Relaxed crystal structures

In4Te3 (Pnnm), relaxed in r2SCAN:
{"group": "Pnnm", "cell": {"a": 12.968, "b": 16.069, "c": 4.46}, "sites": [["In", "4g", 0.0279, 0.1876, 0], ["In", "4g", 0.1094, 0.4299, 0], ["In", "4g", 0.1456, 0.0416, 0], ["In", "4g", 0.1542, 0.7156, 0], ["Te", "4g", 0.3528, 0.4302, 0], ["Te", "4g", 0.3583, 0.0993, 0], ["Te", "4g", 0.3605, 0.7765, 0]]}

In4Te3 (Pnnm), relaxed in PBEsol:
{"group": "Pnnm", "cell": {"a": 12.691, "b": 15.38, "c": 4.466}, "sites": [["In", "4g", 0.0241, 0.1823, 0], ["In", "4g", 0.1032, 0.4278, 0], ["In", "4g", 0.1472, 0.0324, 0], ["In", "4g", 0.1568, 0.7127, 0], ["Te", "4g", 0.3521, 0.4168, 0], ["Te", "4g", 0.3638, 0.0922, 0], ["Te", "4g", 0.366, 0.7756, 0]]}
